Relaxed structures from a DFT study of these cases:
- Ge on Si's site with added H near the interface of amorphous SiO2 on amorphous InGaZnO4 (model 2)
- Ge on Si's site near the interface of amorphous SiO2 on amorphous InGaZnO4 (model 2)

They can include metastable forms and reference structures, such as a clean host or a free molecule. Learned potentials proposed many of the starting structures, and made any amorphous part.

A periodic cell (Ga20GeIn20O150Si34Zn20, charge -1, net moment 1 μB), relaxed in HSE06:
245
Lattice="11 0 0 0 11 0 0 0 26.7144" pbc="T T T"
O 6.951 1.416 0.114
In 8.371 5.726 0.098
In 10.992 9.033 0.075
O 3.515 9.062 0.113
Zn 9.011 1.136 0.203
O 7.225 3.915 0.526
Zn 10.703 3.502 0.627
O 6.725 6.897 0.735
O 6.806 9.463 0.914
Zn 5.889 0.139 0.982
O 9.745 10.54 0.979
Ga 2.537 10.534 1.099
Zn 2.672 7.572 1.23
O 9.753 7.823 1.307
O 9.48 2.381 1.731
O 3.977 6.268 1.705
O 4.223 0.024 1.794
Zn 2.324 2.575 1.753
O 1.452 9.179 1.797
O 0.974 4.062 2.029
O 1.623 0.858 2.143
O 9.054 5.318 2.076
In 8.506 9.222 2.268
Zn 10.544 0.752 2.435
Zn 10.706 6.548 2.364
In 7.895 3.423 2.595
In 5.736 6.667 2.597
O 3.543 3.364 2.939
O 1.502 6.842 2.928
In 2.865 5.274 3.207
O 6.596 2.002 3.361
O 7.472 7.641 3.452
Ga 4.55 10.27 3.477
O 8.923 10.812 3.531
O 6.748 5.071 3.641
Ga 1.634 8.595 3.635
O 3.528 8.765 3.715
Ga 8.486 5.974 3.826
O 6.347 10.194 3.768
In 0.087 3.641 3.858
Zn 4.802 2.408 4.012
O 0.147 1.651 4.215
Zn 1.899 0.826 4.268
Ga 7.35 0.665 4.423
O 9.135 4.054 4.381
O 4.444 6.274 4.424
O 10.071 6.707 4.405
O 3.848 0.636 4.497
O 0.911 10.015 4.609
Zn 10.081 0.111 5.141
O 1.567 4.663 5.083
Zn 6.877 8.683 5.118
Ga 5.734 5.148 5.33
Ga 3.712 7.724 5.463
O 1.787 7.795 5.537
O 8.612 1.343 5.641
O 4.567 3.659 5.585
O 5.021 9.018 5.973
Ga 2.776 3.629 6.14
In 0.252 6.351 6.108
O 6.638 6.724 6.138
O 8.296 9.57 6.112
O 6.161 0.966 6.245
O 2.343 1.822 6.275
In 9.007 3.241 6.395
O 7.037 4.223 6.416
In 4.298 0.079 6.515
Ga 1.089 9.493 6.46
O 10.991 10.985 6.916
O 3.95 6.693 7.044
O 9.539 5.309 7.101
Zn 7.846 0.381 7.283
Zn 6.149 2.687 7.281
Ga 7.727 5.791 7.33
O 2.688 9.896 7.264
Ga 0.88 1.502 7.411
O 10.857 3.019 7.384
O 10.87 8.333 7.443
Zn 5.55 7.747 7.498
Ga 9.05 8.835 7.577
O 2.819 4.119 7.898
O 8.044 2.268 8.14
O 1.05 6.1 8.181
O 8.211 7.396 8.35
Ga 2.953 5.952 8.369
O 4.403 0.624 8.591
Zn 10.913 4.539 8.593
O 8.374 10.116 8.791
Zn 3.324 2.509 8.883
O 5.411 3.064 9.025
O 1.633 1.47 9.093
O 7.166 5.27 9.08
O 5.421 8.745 9.065
Ga 0.649 7.817 9.227
In 3.543 9.703 9.162
O 2.56 7.743 9.551
Ga 8.594 2.7 9.818
O 4.143 5.744 9.824
Ga 8.691 6.195 9.823
Ga 5.639 4.651 9.931
O 0.491 9.572 10.041
Zn 9.832 10.58 10.022
O 9.478 4.395 10.138
O 9.948 1.513 10.204
O 10.309 7.083 10.245
In 7.048 8.988 10.28
In 5.275 1.34 10.411
Ga 0.679 1.997 10.544
O 3.697 2.635 10.864
O 1.039 3.785 10.93
O 3.477 10.568 11.045
O 7.36 2.162 11.127
Ga 3.669 7.072 11.131
O 7.86 7.16 11.18
O 6.103 10.639 11.311
O 8.732 9.761 11.544
Ga 2.747 3.897 11.691
In 1.561 10.107 11.731
O 5.906 4.748 11.765
Zn 10.559 4.682 11.91
O 5.264 7.843 11.884
O 0.911 1.092 12.121
In 9.645 7.955 12.243
O 2.979 5.674 12.258
O 2.678 8.255 12.271
In 7.646 0.416 12.437
Zn 6.91 3.39 12.695
In 4.386 9.63 12.715
In 6.672 6.431 12.759
O 10.749 6.308 12.854
Zn 1.445 7.035 13.166
O 0.299 9.05 13.3
O 6.207 1.815 13.53
O 2.639 3.415 13.471
O 8.101 4.75 13.516
O 10.334 3.441 13.628
O 8.143 7.59 13.834
O 2.444 10.47 13.784
In 0.974 2.124 13.887
O 8.894 0.692 13.96
O 5.539 10.448 14.175
In 3.487 5.097 14.266
O 5.295 6.222 14.437
Si 1.144 9.842 14.465
Si 9.171 4.099 14.573
Si 5.577 0.948 14.752
O 0.176 0.056 14.975
O 2.181 6.502 15.081
O 4.131 1.539 15.204
Si 9.549 10.939 15.185
O 8.22 3.087 15.417
Si 8.167 8.087 15.366
O 9.022 9.44 15.382
O 1.638 2.48 15.745
Si 5.314 7.234 15.732
O 4.037 8.223 15.656
O 1.448 8.914 15.748
O 9.878 4.985 15.763
O 6.609 8.155 15.829
O 6.489 1.016 16.109
Si 3.168 2.421 16.125
Si 2.523 7.762 16.05
O 3.902 3.984 16.168
Ge 7.958 1.812 16.548
O 8.836 7.179 16.503
O 9.285 0.712 16.575
O 5.121 6.213 16.979
Si 9.417 5.807 17.079
Si 4.687 4.73 17.433
O 2.526 7.497 17.629
O 3.191 1.949 17.659
O 5.966 3.884 17.852
O 8.29 5.034 17.94
O 10.579 6.18 18.144
O 7.996 2.393 18.178
O 0.783 0.776 18.399
Si 7.421 3.839 18.57
O 3.689 4.808 18.673
Si 2.048 1.767 18.773
Si 2.573 7.913 19.186
O 9.898 9.773 19.239
O 1.423 3.177 19.254
O 2.997 9.448 19.434
Si 10.884 0.048 19.547
Si 10.863 6.545 19.701
O 1.135 7.527 19.786
O 2.921 1.072 19.951
O 3.648 7.044 19.995
O 7.357 3.94 20.169
Si 3.799 5.457 20.158
O 9.955 1.134 20.327
O 9.697 7.428 20.417
O 0.124 5.137 20.478
Si 2.582 10.598 20.506
Si 1.261 3.987 20.645
Si 9.311 8.993 20.581
O 0.986 10.508 20.616
O 5.237 5.277 20.792
O 7.721 9.058 20.937
O 2.642 4.752 21.022
Si 6.478 4.484 21.41
Si 9.414 0.594 21.763
O 0.989 2.869 21.774
O 9.841 9.985 21.806
O 7.794 0.544 21.85
O 3.229 10.466 21.948
Si 7.273 10.022 22.196
O 5.87 3.253 22.251
O 7.322 5.506 22.288
O 5.684 9.885 22.289
O 10.044 1.522 22.914
Si 4.43 10.603 22.996
Si 0.461 2.273 23.172
O 4.886 1.102 23.359
O 9.612 5.014 23.407
O 8.811 7.425 23.369
Si 8.259 5.906 23.538
Si 5.306 2.63 23.61
O 7.878 9.76 23.682
O 1.38 1.23 24.014
O 3.949 3.357 24.165
O 0.455 3.493 24.205
O 0.939 6.007 24.278
O 3.924 9.9 24.341
Si 8.88 8.685 24.385
Si 10.77 4.905 24.503
O 6.456 2.821 24.74
O 3.221 7.357 24.772
O 10.319 9.17 24.845
O 7.554 5.659 24.933
Si 2.065 6.386 25.376
Si 4.008 8.657 25.358
O 5.585 8.311 25.461
Si 1.206 1.283 25.645
Si 3.46 3.529 25.697
O 8.157 8.218 25.779
O 2.778 4.977 25.882
O 10.222 4.907 26.042
O 10.783 1.837 26.166
O 2.368 2.389 26.224
O 1.549 10.832 26.248
Si 6.355 2.883 26.363
O 4.753 3.171 26.641
O 1.321 7.159 26.576
Si 6.747 8.243 26.551

A periodic cell (Ga20GeHIn20O150Si34Zn20, net moment 1 μB), relaxed in r2SCAN:
246
Lattice="11 0 0 0 11 0 0 0 26.7144" pbc="T T T"
In 8.434 5.833 0.117
In 0.008 9.051 0.061
O 3.53 9.073 0.149
Zn 9.039 1.173 0.238
O 7.006 1.482 0.172
O 7.252 3.995 0.547
Zn 10.741 3.528 0.619
O 6.718 6.947 0.734
O 6.824 9.526 0.908
Zn 5.932 0.221 1.047
O 9.763 10.557 0.99
Ga 2.553 10.543 1.101
Zn 2.675 7.588 1.253
O 9.731 7.805 1.266
O 3.972 6.263 1.689
O 4.237 0.067 1.793
O 9.546 2.426 1.779
Zn 2.357 2.566 1.75
O 1.447 9.197 1.808
O 1.029 4.089 2.018
O 9.094 5.345 2.107
O 1.631 0.863 2.152
In 8.508 9.244 2.269
Zn 10.574 0.748 2.449
Zn 10.712 6.583 2.367
In 7.907 3.459 2.589
In 5.734 6.682 2.592
O 1.497 6.858 2.936
O 3.552 3.35 2.965
In 2.85 5.267 3.188
O 6.613 2.007 3.334
O 7.483 7.661 3.452
Ga 4.569 10.275 3.461
O 8.947 10.841 3.534
O 6.76 5.09 3.649
Ga 1.637 8.612 3.639
O 3.543 8.768 3.699
O 6.373 10.208 3.747
In 0.071 3.639 3.808
Ga 8.5 6.005 3.85
Zn 4.835 2.411 4.013
O 0.166 1.661 4.236
Zn 1.928 0.854 4.267
Ga 7.37 0.688 4.426
O 9.15 4.103 4.413
O 4.446 6.277 4.426
O 10.075 6.771 4.428
O 3.875 0.645 4.482
O 0.921 10.039 4.612
Zn 10.092 0.125 5.144
O 1.561 4.673 5.07
Zn 6.891 8.7 5.109
Ga 5.742 5.169 5.335
Ga 3.726 7.733 5.459
O 1.805 7.803 5.54
O 8.642 1.384 5.639
O 4.593 3.654 5.594
O 5.037 9.034 5.958
Ga 2.784 3.63 6.101
In 0.262 6.358 6.118
O 6.658 6.774 6.137
O 8.316 9.598 6.083
O 6.189 0.991 6.221
O 2.353 1.82 6.23
In 9.031 3.29 6.417
O 7.041 4.266 6.432
In 4.321 0.09 6.498
Ga 1.095 9.508 6.453
O 10.985 10.997 6.929
O 3.99 6.703 7.053
O 9.548 5.364 7.162
O 2.699 9.906 7.244
Zn 7.875 0.431 7.272
Zn 6.142 2.713 7.266
Ga 7.726 5.839 7.345
Ga 0.892 1.525 7.373
O 10.897 3.068 7.398
O 10.886 8.338 7.438
Zn 5.565 7.799 7.503
Ga 9.075 8.865 7.546
O 2.833 4.107 7.867
O 8.033 2.313 8.125
O 1.096 6.127 8.193
Ga 2.988 5.925 8.352
O 8.194 7.476 8.396
O 4.433 0.642 8.575
Zn 10.998 4.549 8.664
Zn 3.379 2.512 8.849
O 8.431 10.178 8.758
O 1.693 1.461 9.035
O 5.448 3.057 9.043
O 7.172 5.311 9.096
O 5.421 8.797 9.071
Ga 0.69 7.839 9.225
In 3.511 9.756 9.16
O 2.607 7.773 9.588
Ga 8.608 2.737 9.795
Ga 8.727 6.207 9.83
Ga 5.654 4.655 9.934
O 4.102 5.681 9.859
Zn 9.96 10.611 9.922
O 0.62 9.616 9.998
O 9.981 1.549 10.066
O 9.487 4.421 10.167
O 10.343 7.118 10.242
In 7.15 8.989 10.179
In 5.26 1.314 10.449
Ga 0.703 2.069 10.427
O 3.674 2.651 10.85
O 1.061 3.879 10.783
Ga 3.647 7.111 11.111
O 3.545 10.685 11.058
O 7.437 2.157 11.161
O 7.895 7.168 11.201
O 6.2 10.602 11.357
O 8.876 9.795 11.479
Ga 2.767 4.001 11.6
O 5.917 4.728 11.781
O 5.286 7.771 11.822
In 1.604 10.205 11.766
Zn 10.615 4.68 11.92
O 0.815 1.145 11.987
O 2.9 5.779 12.236
In 9.663 7.956 12.249
O 2.74 8.409 12.347
In 7.839 0.423 12.375
In 4.578 9.606 12.562
Zn 6.944 3.383 12.685
In 6.675 6.409 12.769
O 10.774 6.309 12.873
Zn 1.432 7.163 13.165
O 0.29 9.09 13.303
O 2.644 3.482 13.388
O 6.21 1.817 13.526
O 10.375 3.344 13.554
O 8.091 4.64 13.665
In 1.128 2.031 13.814
O 8.13 7.544 13.854
O 2.084 10.922 13.898
In 3.409 5.183 14.246
O 8.259 0.078 14.321
O 5.181 10.502 14.27
O 5.243 6.282 14.453
Si 0.942 9.986 14.521
Si 5.381 1.023 14.624
Si 9.268 3.97 14.58
O 10.805 0.02 15.063
O 2.106 6.609 15.059
O 4.069 1.773 15.18
O 8.465 2.79 15.43
Si 8.098 7.858 15.436
Si 9.284 10.577 15.42
O 3.974 8.322 15.649
O 1.546 2.624 15.716
Si 5.24 7.327 15.729
O 9.2 8.999 15.719
O 1.417 9.057 15.748
O 9.982 4.845 15.775
O 6.552 8.245 15.79
Si 2.456 7.867 16.031
Si 3.062 2.587 16.137
O 6.288 1.106 16.154
O 3.783 4.136 16.232
O 8.385 6.684 16.495
Ge 7.986 1.705 16.648
O 8.94 0.305 16.839
H 5.708 1.049 16.93
O 5.022 6.361 17.022
Si 9.423 5.612 17.093
Si 4.711 4.839 17.429
O 3.148 1.973 17.62
O 6.095 4.037 17.555
O 2.433 7.559 17.605
O 8.606 4.623 18.073
O 10.508 6.316 18.071
O 7.676 2.198 18.269
O 0.734 0.821 18.401
Si 7.35 3.764 18.561
Si 2.016 1.799 18.766
O 3.928 4.73 18.814
O 1.419 3.228 19.221
Si 2.518 7.949 19.167
O 9.89 9.791 19.262
O 2.942 9.484 19.441
Si 10.849 0.087 19.568
Si 10.802 6.587 19.661
O 1.095 7.541 19.794
O 2.916 1.105 19.921
O 3.633 7.072 19.911
O 7.045 3.985 20.101
Si 3.794 5.514 20.237
O 9.901 1.168 20.338
O 0.033 5.146 20.391
O 9.642 7.449 20.41
Si 2.559 10.644 20.519
Si 1.199 4.033 20.616
Si 9.28 9.02 20.604
O 0.962 10.589 20.647
O 2.548 4.845 20.998
O 7.689 9.099 20.957
O 5.117 5.429 21.108
Si 6.386 4.526 21.481
O 0.951 2.905 21.749
Si 9.388 0.625 21.794
O 9.821 10.013 21.827
O 7.766 0.579 21.891
O 3.217 10.537 21.955
Si 7.241 10.052 22.23
O 5.844 3.244 22.287
O 7.402 5.452 22.274
O 5.652 9.905 22.324
O 10.042 1.554 22.933
Si 4.399 10.627 23.034
Si 0.47 2.299 23.171
O 4.879 1.109 23.442
O 9.674 5.044 23.402
O 8.809 7.447 23.352
Si 8.302 5.909 23.538
Si 5.302 2.642 23.666
O 7.861 9.778 23.707
O 1.391 1.244 24.01
O 3.95 3.386 24.212
O 0.505 3.514 24.216
O 0.984 6.033 24.289
Si 8.882 8.701 24.381
O 3.85 9.903 24.351
Si 10.817 4.928 24.513
O 6.469 2.854 24.777
O 3.264 7.343 24.829
O 10.327 9.192 24.827
O 7.606 5.662 24.941
Si 2.085 6.394 25.419
O 5.605 8.392 25.448
Si 4.013 8.678 25.384
Si 1.215 1.287 25.646
Si 3.468 3.541 25.75
O 8.171 8.226 25.784
O 2.759 4.975 25.953
O 10.263 4.934 26.055
O 10.793 1.854 26.174
O 1.547 10.828 26.25
O 2.387 2.374 26.255
Si 6.385 2.941 26.402
O 1.32 7.182 26.601
Si 6.754 8.299 26.552
O 4.773 3.196 26.692

A periodic cell (Ga20GeHIn20O150Si34Zn20, net moment 1 μB), relaxed in r2SCAN:
246
Lattice="11 0 0 0 11 0 0 0 26.7144" pbc="T T T"
In 8.413 5.779 0.091
In 0.016 9.016 0.07
O 3.535 9.046 0.149
Zn 9.04 1.131 0.236
O 7.006 1.422 0.155
O 7.264 3.935 0.512
Zn 10.73 3.494 0.624
O 6.704 6.899 0.719
O 6.836 9.483 0.907
O 9.768 10.522 0.993
Zn 5.941 0.177 1.07
Ga 2.557 10.514 1.111
Zn 2.674 7.561 1.255
O 9.741 7.776 1.271
O 3.966 6.235 1.684
O 4.237 0.035 1.801
O 9.535 2.386 1.773
Zn 2.352 2.541 1.751
O 1.451 9.166 1.811
O 1.018 4.059 2.019
O 9.073 5.311 2.087
O 1.626 0.838 2.151
In 8.517 9.204 2.273
Zn 10.707 6.535 2.359
Zn 10.565 0.719 2.454
In 7.895 3.423 2.578
In 5.725 6.658 2.587
O 3.562 3.333 2.941
O 1.49 6.826 2.938
In 2.847 5.24 3.192
O 6.596 1.971 3.321
O 7.473 7.632 3.45
Ga 4.553 10.252 3.476
O 8.935 10.808 3.535
O 6.744 5.056 3.636
Ga 1.621 8.58 3.644
O 3.526 8.746 3.709
In 0.065 3.614 3.815
Ga 8.485 5.969 3.835
O 6.357 10.179 3.751
Zn 4.822 2.389 4.013
O 0.156 1.633 4.244
Zn 1.909 0.82 4.267
Ga 7.353 0.657 4.42
O 9.133 4.063 4.394
O 4.434 6.257 4.419
O 10.063 6.733 4.409
O 3.849 0.629 4.483
O 0.902 10.011 4.611
O 1.55 4.642 5.074
Zn 6.875 8.671 5.113
Zn 10.074 0.096 5.15
Ga 5.725 5.142 5.326
Ga 3.715 7.715 5.459
O 1.787 7.781 5.543
O 8.616 1.345 5.638
O 4.568 3.635 5.592
O 5.022 9.018 5.97
Ga 2.767 3.612 6.126
In 0.243 6.336 6.107
O 6.639 6.739 6.122
O 8.284 9.584 6.104
O 6.159 0.976 6.22
O 2.354 1.796 6.279
In 9.013 3.245 6.404
O 7.028 4.229 6.414
In 4.287 0.086 6.504
Ga 1.075 9.481 6.458
O 10.965 10.969 6.932
O 3.972 6.684 7.042
O 9.541 5.31 7.118
Zn 7.829 0.393 7.278
Zn 6.12 2.694 7.267
Ga 7.722 5.799 7.32
O 2.674 9.897 7.253
Ga 0.877 1.482 7.402
O 10.867 3.013 7.408
O 10.855 8.32 7.438
Zn 5.562 7.763 7.502
Ga 9.04 8.849 7.571
O 2.8 4.109 7.889
O 8.019 2.274 8.128
O 1.06 6.107 8.188
O 8.196 7.41 8.347
Ga 2.958 5.942 8.354
O 4.411 0.628 8.582
Zn 10.958 4.527 8.623
O 8.358 10.134 8.794
Zn 3.326 2.497 8.855
O 5.392 3.063 9.021
O 1.644 1.429 9.084
O 7.162 5.267 9.077
O 5.401 8.741 9.083
Ga 0.649 7.821 9.216
In 3.522 9.728 9.158
O 2.561 7.772 9.558
Ga 8.575 2.733 9.796
O 4.132 5.756 9.82
Ga 8.688 6.208 9.809
Ga 5.625 4.657 9.914
O 0.498 9.586 10.018
Zn 9.848 10.598 9.98
O 9.469 4.415 10.13
O 9.921 1.531 10.189
O 10.319 7.082 10.251
In 7.039 9.009 10.292
In 5.231 1.329 10.442
Ga 0.664 2.018 10.494
O 1.021 3.827 10.834
O 3.646 2.639 10.85
O 7.35 2.201 11.124
Ga 3.675 7.131 11.107
O 3.515 10.633 11.056
O 7.861 7.177 11.174
O 6.11 10.647 11.403
Ga 2.726 3.955 11.623
O 8.77 9.805 11.551
In 1.579 10.141 11.709
Zn 10.57 4.741 11.846
O 5.851 4.767 11.764
O 5.27 7.88 11.909
O 0.858 1.104 12.077
O 2.925 5.735 12.203
In 9.645 7.974 12.233
O 2.703 8.32 12.285
In 7.721 0.487 12.399
Zn 6.888 3.429 12.668
In 6.654 6.443 12.75
In 4.425 9.701 12.759
O 10.736 6.318 12.875
Zn 1.424 7.101 13.118
O 0.314 9.072 13.305
O 2.586 3.465 13.419
O 6.182 1.879 13.532
O 8.059 4.777 13.528
O 10.322 3.491 13.56
In 0.946 2.151 13.821
O 8.128 7.569 13.833
O 2.433 10.562 13.791
O 8.777 0.764 14.083
In 3.442 5.155 14.193
O 5.469 10.546 14.347
Si 9.196 4.162 14.53
O 5.28 6.206 14.475
Si 1.147 9.889 14.463
Si 5.501 1.091 14.765
O 0.14 0.089 14.961
O 2.131 6.549 15.039
O 4.046 1.705 15.17
Si 9.53 10.921 15.192
O 9.034 9.416 15.317
O 8.322 3.128 15.443
Si 8.154 8.08 15.355
O 1.491 2.541 15.723
O 9.883 5.061 15.729
O 4.026 8.2 15.734
Si 5.307 7.221 15.765
O 6.597 8.152 15.839
O 1.463 8.984 15.766
Si 2.481 7.773 16.046
Si 3.014 2.489 16.107
O 6.335 1.431 16.208
O 3.71 4.077 16.222
Ge 8.035 1.826 16.509
O 8.835 7.235 16.536
O 9.215 0.595 16.642
H 5.892 2.783 17.04
O 5.165 6.183 17.041
Si 9.39 5.837 17.059
Si 4.603 4.738 17.42
O 5.935 3.682 17.539
O 3.104 1.962 17.621
O 2.429 7.426 17.616
O 8.164 5.073 17.841
O 8.027 2.415 18.168
O 10.506 6.12 18.188
O 0.709 0.796 18.414
Si 7.411 3.841 18.503
Si 1.994 1.765 18.777
O 3.965 4.669 18.862
Si 2.507 7.88 19.168
O 1.415 3.199 19.255
O 9.864 9.757 19.269
O 2.913 9.422 19.406
Si 10.831 0.05 19.575
Si 10.804 6.505 19.744
O 1.1 7.461 19.82
O 2.902 1.05 19.914
O 3.639 7.024 19.916
O 7.007 4.037 20.015
Si 3.801 5.479 20.281
O 9.896 1.128 20.364
O 9.649 7.408 20.445
O 0.034 5.087 20.515
Si 2.548 10.583 20.496
Si 9.278 8.98 20.619
O 0.952 10.527 20.635
Si 1.211 3.973 20.667
O 2.562 4.795 21.03
O 7.688 9.05 20.972
O 5.121 5.413 21.154
Si 6.405 4.51 21.464
Si 9.386 0.58 21.818
O 0.984 2.821 21.773
O 9.823 9.97 21.841
O 7.763 0.53 21.911
O 3.217 10.449 21.926
O 7.462 5.413 22.223
Si 7.238 10.001 22.245
O 5.891 3.209 22.253
O 5.651 9.845 22.333
O 10.038 1.512 22.955
Si 4.39 10.582 23.013
Si 0.474 2.242 23.195
O 4.861 1.082 23.362
O 9.696 4.997 23.396
O 8.832 7.403 23.351
Si 8.326 5.864 23.52
Si 5.315 2.599 23.626
O 7.861 9.725 23.719
O 1.393 1.185 24.023
O 3.97 3.351 24.184
O 0.521 3.471 24.221
O 0.998 5.993 24.286
Si 8.89 8.653 24.389
O 3.849 9.888 24.351
Si 10.833 4.888 24.515
O 6.479 2.778 24.745
O 3.27 7.322 24.821
O 10.329 9.154 24.837
O 7.598 5.604 24.903
Si 2.101 6.362 25.414
O 5.61 8.376 25.442
Si 4.016 8.659 25.382
Si 1.222 1.248 25.659
Si 3.483 3.501 25.725
O 8.173 8.157 25.782
O 2.785 4.94 25.93
O 10.262 4.899 26.049
O 10.799 1.82 26.178
O 2.399 2.341 26.241
O 1.551 10.79 26.262
Si 6.394 2.878 26.373
O 1.331 7.142 26.596
Si 6.754 8.259 26.55
O 4.787 3.148 26.661

A periodic cell (Ga20GeHIn20O150Si34Zn20, charge +1), relaxed in r2SCAN:
246
Lattice="11 0 0 0 11 0 0 0 26.7144" pbc="T T T"
In 8.429 5.823 0.104
In 0.008 9.057 0.061
Zn 9.041 1.183 0.242
O 7.007 1.485 0.19
O 3.537 9.078 0.157
Zn 10.749 3.535 0.612
O 7.254 3.993 0.557
O 6.72 6.937 0.741
O 6.817 9.513 0.913
Zn 5.912 0.198 0.993
O 9.761 10.567 0.998
Ga 2.554 10.545 1.101
Zn 2.679 7.592 1.248
O 9.739 7.823 1.285
Zn 2.368 2.57 1.734
O 3.97 6.265 1.699
O 4.238 0.076 1.793
O 9.566 2.44 1.803
O 1.453 9.201 1.817
O 1.038 4.102 2.016
O 9.097 5.354 2.111
O 1.636 0.869 2.161
In 8.506 9.253 2.265
Zn 10.583 0.746 2.446
Zn 10.72 6.586 2.355
In 7.911 3.467 2.589
In 5.737 6.68 2.591
O 3.519 3.338 3.007
O 1.495 6.859 2.953
In 2.843 5.268 3.186
O 6.62 2.031 3.366
O 7.48 7.667 3.458
Ga 4.573 10.284 3.456
O 8.95 10.841 3.542
Ga 1.641 8.617 3.638
O 6.767 5.095 3.655
O 3.546 8.776 3.713
In 0.063 3.628 3.782
Ga 8.505 6.016 3.845
O 6.373 10.215 3.761
Zn 4.838 2.415 4.021
Zn 1.936 0.858 4.255
O 0.174 1.663 4.255
Ga 7.38 0.692 4.42
O 9.162 4.108 4.421
O 4.446 6.275 4.43
O 10.072 6.779 4.444
O 3.877 0.647 4.488
O 0.927 10.039 4.619
Zn 10.101 0.129 5.144
O 1.543 4.668 5.082
Zn 6.888 8.705 5.107
Ga 5.746 5.17 5.334
Ga 3.728 7.735 5.458
O 8.641 1.378 5.648
O 4.596 3.658 5.611
O 1.805 7.802 5.553
O 5.037 9.034 5.97
Ga 2.781 3.631 6.1
In 0.266 6.352 6.112
O 6.66 6.77 6.142
O 8.308 9.597 6.096
O 6.183 0.992 6.24
O 2.366 1.819 6.252
In 9.035 3.284 6.414
O 7.049 4.264 6.431
In 4.318 0.09 6.498
Ga 1.097 9.504 6.455
O 10.985 10.992 6.936
O 3.989 6.707 7.056
O 9.556 5.36 7.169
Zn 7.869 0.422 7.27
Zn 6.142 2.717 7.261
Ga 7.732 5.833 7.342
O 2.697 9.911 7.253
Ga 0.893 1.519 7.376
O 10.888 3.055 7.418
O 10.883 8.338 7.445
Zn 5.57 7.794 7.499
Ga 9.072 8.86 7.549
O 2.827 4.107 7.871
O 8.033 2.307 8.128
O 1.096 6.127 8.194
Ga 2.988 5.925 8.348
O 8.193 7.469 8.396
O 4.428 0.639 8.583
Zn 10.998 4.548 8.661
Zn 3.364 2.509 8.847
O 8.421 10.168 8.765
O 1.681 1.456 9.046
O 5.446 3.056 9.042
O 7.176 5.301 9.092
O 5.425 8.789 9.069
Ga 0.685 7.836 9.222
In 3.52 9.747 9.158
O 2.602 7.778 9.589
Ga 8.603 2.736 9.793
Ga 8.726 6.201 9.827
Ga 5.652 4.656 9.928
O 4.109 5.691 9.851
Zn 9.944 10.607 9.924
O 0.598 9.61 10.004
O 9.962 1.542 10.101
O 9.485 4.414 10.168
O 10.338 7.114 10.239
In 7.141 8.98 10.185
In 5.257 1.32 10.44
Ga 0.69 2.063 10.435
O 3.678 2.648 10.847
O 1.06 3.871 10.786
O 7.416 2.155 11.149
Ga 3.648 7.104 11.114
O 3.536 10.67 11.052
O 7.89 7.166 11.192
O 6.179 10.612 11.336
O 8.845 9.79 11.477
Ga 2.761 3.986 11.609
O 5.922 4.731 11.77
O 5.289 7.786 11.814
In 1.597 10.196 11.756
Zn 10.612 4.669 11.926
O 0.82 1.139 11.992
O 2.912 5.763 12.236
In 9.658 7.953 12.247
O 2.736 8.392 12.338
In 7.806 0.424 12.364
In 4.55 9.604 12.575
Zn 6.941 3.389 12.689
In 6.674 6.411 12.766
O 10.774 6.307 12.861
Zn 1.434 7.147 13.17
O 0.285 9.085 13.278
O 2.643 3.467 13.39
O 6.197 1.821 13.508
O 10.375 3.343 13.55
O 8.104 4.653 13.629
In 1.121 2.014 13.823
O 8.129 7.552 13.836
O 2.114 10.88 13.869
O 5.224 10.498 14.249
O 8.299 0.134 14.284
In 3.405 5.163 14.257
O 5.24 6.27 14.431
Si 0.955 9.968 14.5
Si 5.391 1.02 14.624
Si 9.267 3.983 14.57
O 10.836 0.03 15.026
O 2.105 6.593 15.053
O 4.07 1.745 15.185
O 8.432 2.82 15.409
Si 8.1 7.875 15.42
Si 9.306 10.61 15.388
O 3.97 8.311 15.616
O 1.552 2.604 15.712
Si 5.239 7.317 15.711
O 1.407 9.034 15.726
O 9.192 9.032 15.676
O 9.979 4.856 15.763
O 6.547 8.24 15.763
Si 2.458 7.856 16.025
O 6.309 1.102 16.14
Si 3.066 2.568 16.143
O 3.788 4.12 16.22
O 8.407 6.712 16.48
Ge 8 1.73 16.641
O 8.975 0.341 16.804
H 5.741 1.007 16.921
O 5.019 6.349 16.997
Si 9.425 5.626 17.087
Si 4.705 4.832 17.427
O 3.145 1.97 17.628
O 6.086 4.028 17.564
O 2.447 7.567 17.598
O 8.591 4.638 18.052
O 10.512 6.317 18.067
O 7.691 2.205 18.263
O 0.732 0.822 18.407
Si 7.351 3.77 18.562
Si 2.013 1.798 18.779
O 3.908 4.737 18.8
O 1.417 3.229 19.227
Si 2.523 7.954 19.166
O 9.881 9.798 19.264
O 2.946 9.488 19.439
Si 10.847 0.088 19.575
Si 10.803 6.59 19.66
O 1.098 7.544 19.783
O 2.913 1.106 19.933
O 3.637 7.075 19.906
O 7.059 3.98 20.105
Si 3.791 5.516 20.231
O 9.903 1.171 20.349
O 0.032 5.15 20.391
O 9.644 7.453 20.408
Si 2.558 10.642 20.525
Si 1.198 4.038 20.621
Si 9.278 9.022 20.607
O 0.961 10.582 20.649
O 2.548 4.85 20.999
O 7.688 9.098 20.964
O 5.121 5.421 21.089
Si 6.39 4.527 21.479
Si 9.39 0.625 21.803
O 0.951 2.914 21.759
O 9.821 10.012 21.833
O 7.768 0.579 21.905
O 3.211 10.529 21.963
Si 7.24 10.051 22.236
O 5.85 3.252 22.296
O 7.401 5.463 22.268
O 5.651 9.908 22.33
O 10.046 1.552 22.944
Si 4.397 10.63 23.036
Si 0.471 2.303 23.177
O 4.87 1.116 23.441
O 9.668 5.034 23.406
O 8.82 7.441 23.362
Si 8.299 5.907 23.535
Si 5.3 2.644 23.668
O 7.854 9.769 23.716
O 1.395 1.25 24.019
O 3.951 3.392 24.221
O 0.505 3.513 24.23
O 0.976 6.037 24.296
Si 8.883 8.699 24.386
O 3.857 9.912 24.363
Si 10.813 4.928 24.514
O 6.463 2.847 24.788
O 3.256 7.349 24.838
O 10.323 9.201 24.836
O 7.596 5.656 24.937
Si 2.078 6.397 25.424
Si 4.013 8.68 25.385
O 5.603 8.381 25.454
Si 1.215 1.291 25.651
Si 3.469 3.548 25.755
O 8.176 8.213 25.793
O 2.755 4.979 25.963
O 10.261 4.939 26.06
O 10.795 1.858 26.19
O 2.388 2.379 26.27
O 1.543 10.832 26.26
Si 6.381 2.941 26.409
O 1.315 7.183 26.613
Si 6.755 8.286 26.552
O 4.77 3.202 26.707
